Relaxed surfaces of C22Hg3Cs2 (Cmcm)

Miller indices refer to the conventional cell with roughly a = 4.3 Å, b = 27.2 Å, c = 13.1 Å. A slab's termination, or an adsorbate's site, needn't be the most stable one. Unless it was free, the lattice is the bulk crystal's, which may come from another functional.

A (011) slab (88 C, 8 Cs and 12 Hg atoms), relaxed in r2SCAN with the first 40 atoms held:
108
Lattice="4.2807 0 0 0 30.1945 0 0 0 27.7094" pbc="T T F"
Cs 2.14 0.331 11.626
C 0.714 22.231 11.923
C 3.567 22.231 11.923
C 1.426 7.184 12.026
C 2.854 7.184 12.026
Hg 2.14 13.994 12.319
C 1.426 21.112 12.445
C 2.854 21.112 12.445
C 0.714 6.079 12.578
C 3.567 6.079 12.578
Hg 0 27.943 12.874
C 0.714 20.003 12.99
C 3.566 20.003 12.99
C 1.426 4.963 13.108
C 2.855 4.963 13.108
C 0.713 3.832 13.607
C 3.567 3.832 13.607
Cs 0 11.367 13.588
C 1.427 18.909 13.565
C 2.854 18.909 13.565
C 1.427 2.699 14.102
C 2.854 2.699 14.102
C 0.713 17.817 14.144
C 3.567 17.817 14.144
Cs 2.14 25.359 14.122
C 0.714 1.569 14.601
C 3.566 1.569 14.601
C 1.426 16.723 14.72
C 2.855 16.723 14.72
Hg 2.14 8.783 14.836
C 1.426 0.452 15.132
C 2.854 0.452 15.132
C 0.714 15.613 15.264
C 3.567 15.613 15.264
Hg 0 22.732 15.39
C 0.714 29.542 15.683
C 3.567 29.542 15.683
C 1.426 14.495 15.787
C 2.854 14.495 15.787
Cs 0 6.2 16.083
Hg 2.14 3.362 8.047
Hg 0 1.591 8.073
C 0.652 14.896 8.256
C 3.629 14.896 8.256
Cs 2.14 17.666 8.476
C 1.458 30.131 8.496
C 2.823 30.131 8.496
C 1.433 13.806 8.731
C 2.847 13.806 8.731
C 0.723 28.982 8.908
C 3.558 28.982 8.908
Hg 0 20.923 9.013
Cs 0 6.087 9.124
C 0.714 12.697 9.259
C 3.567 12.697 9.259
C 1.426 27.837 9.371
C 2.855 27.837 9.371
C 1.43 11.591 9.809
C 2.851 11.591 9.809
C 0.711 26.7 9.857
C 3.569 26.7 9.857
C 0.712 10.49 10.36
C 3.568 10.49 10.36
C 1.427 25.584 10.368
C 2.854 25.584 10.368
C 1.428 9.398 10.932
C 2.852 9.398 10.932
C 0.712 24.466 10.886
C 3.568 24.466 10.886
Hg 0 16.065 11.286
C 1.428 23.344 11.398
C 2.853 23.344 11.398
C 0.711 8.3 11.498
C 3.57 8.3 11.498
C 1.43 28.426 16.211
C 2.851 28.426 16.211
C 0.712 13.382 16.312
C 3.568 13.382 16.312
Hg 2.14 20.661 16.424
C 1.428 12.26 16.823
C 2.853 12.26 16.823
C 0.712 27.328 16.777
C 3.569 27.328 16.777
C 0.713 11.142 17.341
C 3.567 11.142 17.341
C 1.428 26.236 17.349
C 2.853 26.236 17.349
C 1.429 10.026 17.852
C 2.852 10.026 17.852
C 0.711 25.135 17.9
C 3.57 25.135 17.9
C 0.715 8.889 18.339
C 3.566 8.889 18.339
C 1.426 24.029 18.45
C 2.854 24.029 18.45
Cs 2.14 0.445 18.586
Hg 2.14 15.803 18.696
C 1.418 7.743 18.802
C 2.863 7.743 18.802
C 0.707 22.92 18.979
C 3.574 22.92 18.979
C 0.682 6.594 19.214
C 3.598 6.594 19.214
Cs 0 19.06 19.234
C 1.489 21.83 19.454
C 2.792 21.83 19.454
Hg 2.14 4.941 19.636
Hg 0 3.169 19.663

A (153) slab (176 C, 16 Cs and 24 Hg atoms), relaxed in r2SCAN with the first 83 atoms held:
216
Lattice="17.3016 0 0 -7.9432 16.5606 0 0 0 27.2718" pbc="T T F"
C 3.44 6.498 11.694
C 4.15 14.797 11.747
C -3.796 14.962 11.746
C 4.854 6.655 11.832
C -3.091 6.698 11.927
C -2.386 15.073 11.917
Hg 13.657 2.741 12.127
C -1.679 6.789 12.114
C 7.681 6.949 12.121
C 6.975 15.038 12.074
Cs -0.055 2.804 12.208
C 8.386 15.196 12.21
Hg 3.523 2.86 12.281
C 9.092 7.086 12.272
C 0.442 15.276 12.276
Cs 7.102 2.917 12.355
C 1.146 7.043 12.431
Hg 10.718 2.992 12.452
C 1.855 15.37 12.463
C -6.091 15.514 12.478
C 2.558 7.181 12.582
C 11.916 7.295 12.626
C -4.68 15.645 12.635
C 13.329 7.381 12.816
C 4.68 15.591 12.806
C 5.386 7.495 12.859
C 6.798 7.633 13.01
Hg -2.775 11.684 12.989
C 6.091 15.722 12.964
C -1.855 15.867 12.978
Cs 0.841 11.759 13.086
C -1.148 7.589 13.169
Hg 4.42 11.816 13.16
Cs 7.998 11.872 13.233
C -0.442 15.96 13.165
C 8.915 16.04 13.232
C 0.262 7.727 13.321
C 9.622 7.887 13.327
Hg -5.713 11.934 13.315
C -6.975 16.198 13.368
C 11.034 7.978 13.515
C 2.386 16.163 13.524
C 3.089 8.021 13.609
C 4.503 8.178 13.748
C 3.796 16.275 13.696
C -4.15 16.439 13.694
C -3.443 8.155 13.891
C -2.738 16.55 13.867
C 14.564 0.002 13.988
C 7.327 8.452 14.05
C 15.976 0.163 14.121
C -2.032 8.273 14.059
C 8.033 0.175 14.241
C 8.739 8.571 14.217
C 9.445 0.286 14.414
C 1.499 0.451 14.413
C 0.792 8.547 14.361
C 2.206 8.704 14.499
C 2.91 0.562 14.584
C 11.563 8.748 14.594
C 12.27 0.527 14.741
Hg 11.009 4.791 14.794
C 12.975 8.839 14.781
C 5.033 8.999 14.788
C 13.682 0.685 14.877
C 5.737 0.765 14.943
Hg 0.875 4.909 14.948
Cs 14.599 4.853 14.875
C 6.444 9.136 14.94
Cs 4.454 4.966 15.022
C 7.151 0.858 15.13
C 16.506 1.003 15.145
Hg 8.07 5.041 15.119
C -1.502 9.092 15.098
C -0.09 9.23 15.25
C 0.616 1.134 15.302
C 9.269 9.344 15.293
C 9.975 1.08 15.473
C 10.681 9.431 15.483
C 2.738 9.544 15.526
C 11.387 1.211 15.631
C 3.44 1.356 15.645
C 4.15 9.682 15.677
Hg 6.246 10.628 7.059
Cs 9.367 2.533 7.651
Cs -5.323 15.836 7.963
Hg -0.019 2.313 8.162
Hg -0.013 9.918 8.202
Hg 5.017 2.292 8.317
Hg -2.576 10.871 8.422
C 7.766 11.751 8.641
Cs 11.351 9.15 8.715
C 9.023 11.881 8.727
C 12.692 4.288 8.946
C 1.925 3.733 8.986
C -5.401 12.148 8.972
C 3.199 3.875 9.061
C 13.916 4.392 9.103
C 1.214 11.731 9.082
C -4.09 12.295 9.136
Cs 3.781 9.094 9.211
C 2.485 11.879 9.191
C 6.153 4.26 9.298
C 5.362 12.172 9.299
C -0.44 4.42 9.436
C 7.436 4.413 9.413
C 6.727 12.411 9.381
C -1.162 12.541 9.392
C 10.273 4.768 9.516
Hg 14.858 1.157 9.635
C 0.926 4.551 9.619
C 0.213 12.624 9.61
C 9.629 12.834 9.582
C 11.643 4.926 9.67
C 11.027 12.988 9.706
C 3.802 4.87 9.884
C 3.104 12.897 9.943
C 5.198 5.023 10.019
C 14.602 5.165 10.047
C 4.524 13.039 10.028
C -3.454 13.265 9.972
C -2.013 13.389 10.118
C -1.291 5.226 10.213
C 8.037 5.361 10.279
C 7.313 13.406 10.266
C 9.46 5.514 10.384
C 8.726 13.595 10.372
C 0.792 13.628 10.479
C 1.5 5.48 10.566
C -5.741 13.916 10.642
C 2.909 5.631 10.692
C 12.26 5.785 10.694
C 2.208 13.741 10.655
C -4.324 14.062 10.766
C 13.679 5.89 10.871
C 5.034 14.031 10.927
C 5.738 5.935 10.977
C 7.151 6.094 11.108
C 6.438 14.171 11.079
C -1.502 14.321 11.082
C -0.787 6.084 11.245
C -0.093 14.438 11.25
C 9.267 14.505 11.337
C 0.618 6.21 11.408
C 9.976 6.385 11.396
C -6.626 14.665 11.472
C 11.386 6.501 11.562
C 2.74 14.663 11.609
Hg 10.58 13.804 15.743
C 4.847 1.459 15.819
C -3.79 9.634 15.825
C 14.213 1.544 15.889
C 15.624 1.709 16.016
C -2.384 9.768 15.979
C 6.975 9.976 15.961
C 8.385 10.081 16.139
C 7.672 1.68 16.172
C 9.088 1.804 16.328
C 1.148 2.023 16.285
C 0.443 10.092 16.259
C 2.562 2.145 16.443
C 1.853 10.265 16.392
C 11.209 10.248 16.529
C 11.92 2.092 16.623
C 13.335 2.265 16.749
C -4.675 10.338 16.691
C 4.68 10.569 16.674
C 6.1 10.728 16.793
C 5.352 2.309 16.854
C 6.79 2.409 17.015
C -1.161 2.617 16.996
C -1.849 10.615 16.996
C 0.265 2.82 17.068
C -0.441 10.788 17.127
C 8.901 10.981 17.128
Hg -3.862 14.515 17.216
C 9.621 2.708 17.293
C 11.01 2.847 17.423
C 3.124 3.113 17.36
C 10.333 11.004 17.355
C 2.359 11.172 17.385
Cs 0.151 15.013 17.425
C 3.803 11.298 17.523
Cs 6.958 15.027 17.479
C 4.496 3.14 17.586
C 13.926 3.222 17.68
C -4.121 11.168 17.697
C 6.66 11.665 17.731
C 15.293 3.384 17.809
C 0.895 3.884 17.77
C 2.185 4.09 17.84
C -2.729 11.315 17.849
C 8.059 11.838 17.847
C 7.403 3.318 17.9
C 8.699 3.501 18.012
C 0.098 11.687 18.114
C 1.486 11.926 18.204
C 11.658 3.784 18.253
C 12.896 3.973 18.329
Cs 11.881 7.28 18.275
Hg -0.952 5.351 18.409
Cs 2.06 7.357 18.388
C 10.972 11.777 18.363
Hg -6.657 15.446 18.449
C -5.036 11.858 18.519
C 4.44 12.128 18.5
C 5.754 12.373 18.599
Hg 5.726 4.697 18.706
C -2.203 12.187 18.849
Hg 8.536 5.709 19.037
C -0.892 12.346 18.96
Hg 9.278 12.922 19.588
Hg 2.952 12.877 19.93
Hg 0.368 13.255 20.666
Cs -4.472 13.528 21.005
Cs 6.167 12.567 21.545

A (023) slab (132 C, 12 Cs and 18 Hg atoms), relaxed in r2SCAN with the first 60 atoms held:
162
Lattice="4.2807 0 0 -2.1403 42.8463 0 0 0 28.7684" pbc="T T F"
Hg 2.14 16.094 12.178
C 1.427 26.727 12.246
C 2.854 26.727 12.246
Cs 0 36.963 12.356
C 0.714 4.727 12.458
C 3.566 4.727 12.458
C -0.714 25.556 12.641
C 0.714 25.556 12.641
C 1.426 3.553 12.844
C 2.854 3.553 12.844
C 1.426 24.386 13.034
C 2.854 24.386 13.034
Cs 0 13.362 13.058
C 0.714 2.372 13.207
C 3.567 2.372 13.207
Hg 2.14 34.217 13.24
C -0.714 23.207 13.406
C 0.714 23.207 13.406
C 1.427 1.191 13.57
C 2.854 1.191 13.57
C 1.427 22.018 13.744
C 2.854 22.018 13.744
C 0.714 0 13.911
C 3.567 0 13.911
Hg 0 32.261 13.87
Hg 2.14 10.585 13.952
C -0.713 20.828 14.078
C 0.713 20.828 14.078
C -0.713 41.656 14.252
C 0.713 41.656 14.252
C 1.426 19.639 14.416
C 2.855 19.639 14.416
Hg 0 8.629 14.581
C -1.426 40.474 14.614
C 1.426 40.474 14.614
C -0.714 18.46 14.788
C 0.714 18.46 14.788
Cs 2.14 29.484 14.764
C -0.714 39.294 14.977
C 0.714 39.294 14.977
C 1.426 17.29 15.181
C 2.854 17.29 15.181
C -1.426 38.12 15.364
C 1.426 38.12 15.364
Cs 2.14 5.883 15.465
C -0.713 16.119 15.576
C 0.713 16.119 15.576
Hg 0 26.752 15.644
C -0.713 36.957 15.783
C 0.713 36.957 15.783
C 1.426 14.953 15.994
C 2.854 14.953 15.994
C -1.427 35.795 16.206
C 1.427 35.795 16.206
Hg 0 3.153 16.344
C 0.713 13.787 16.412
C 3.567 13.787 16.412
Cs 2.14 24.022 16.523
C -0.714 34.632 16.625
C 0.714 34.632 16.625
Cs 0 9.491 7.618
Hg 2.14 6.389 8.065
Cs 2.14 28.673 8.381
Hg 0 4.379 8.896
Hg 0 25.565 8.931
C 1.425 15.318 9.243
C 2.855 15.318 9.243
C -0.707 16.547 9.185
C 0.707 16.547 9.185
C 1.489 17.735 9.233
C 2.792 17.735 9.233
C -0.705 37.342 9.232
C 0.705 37.342 9.232
C -1.426 36.112 9.323
C 1.426 36.112 9.323
C -1.492 38.52 9.286
C 1.492 38.52 9.286
C 0.71 14.094 9.425
C 3.57 14.094 9.425
C -0.712 34.889 9.509
C 0.712 34.889 9.509
C 1.429 12.894 9.697
C 2.852 12.894 9.697
Hg 2.14 23.517 9.731
Hg 2.14 41.133 9.715
C -1.427 33.689 9.773
C 1.427 33.689 9.773
C 0.71 11.704 10.025
C 3.571 11.704 10.025
C -0.712 32.508 10.109
C 0.712 32.508 10.109
Cs 2.14 1.273 10.206
C 1.429 10.521 10.389
C 2.851 10.521 10.389
C -1.429 31.346 10.515
C 1.429 31.346 10.515
Cs 0 20.251 10.664
C 0.711 9.357 10.793
C 3.57 9.357 10.793
C -0.71 30.198 10.965
C 0.71 30.198 10.965
C 1.428 8.19 11.189
C 2.853 8.19 11.189
C -1.43 29.056 11.438
C 1.43 29.056 11.438
C 0.714 7.038 11.611
C 3.567 7.038 11.611
C -0.712 27.894 11.851
C 0.712 27.894 11.851
C 1.428 5.884 12.039
C 2.853 5.884 12.039
C 1.427 12.624 16.816
C 2.853 12.624 16.816
C -1.427 33.467 17.018
C 1.427 33.467 17.018
C 0.713 11.46 17.212
C 3.568 11.46 17.212
Cs 0 42.816 17.258
Hg 0 21.142 17.424
C -0.713 32.295 17.391
C 0.713 32.295 17.391
C 1.428 10.292 17.59
C 2.853 10.292 17.59
C -1.428 31.118 17.756
C 1.428 31.118 17.756
C 0.713 9.117 17.949
C 3.568 9.117 17.949
C -0.714 29.94 18.111
C 0.714 29.94 18.111
C 1.427 7.938 18.296
C 2.854 7.938 18.296
C -1.427 28.765 18.483
C 1.427 28.765 18.483
C 0.713 6.756 18.641
C 3.568 6.756 18.641
Cs 0 17.764 18.576
C -0.714 27.594 18.855
C 0.714 27.594 18.855
C 1.427 5.577 18.997
C 2.854 5.577 18.997
Cs 2.14 37.48 18.964
C 1.429 26.415 19.202
C 2.852 26.415 19.202
C 0.711 4.4 19.349
C 3.57 4.4 19.349
Hg 2.14 14.519 19.543
C -0.714 25.22 19.526
C 0.714 25.22 19.526
C 1.426 3.211 19.681
C 2.855 3.211 19.681
Hg 2.14 20.911 19.653
C 1.425 24.02 19.813
C 2.855 24.02 19.813
C 0.722 2.02 19.999
C 3.559 2.02 19.999
C -0.664 22.833 19.993
C 0.664 22.833 19.993
Hg 0 34.302 20.123
Hg 0 40.197 20.126
C 1.461 0.838 20.289
C 2.82 0.838 20.289
Hg 2.14 41.975 20.532
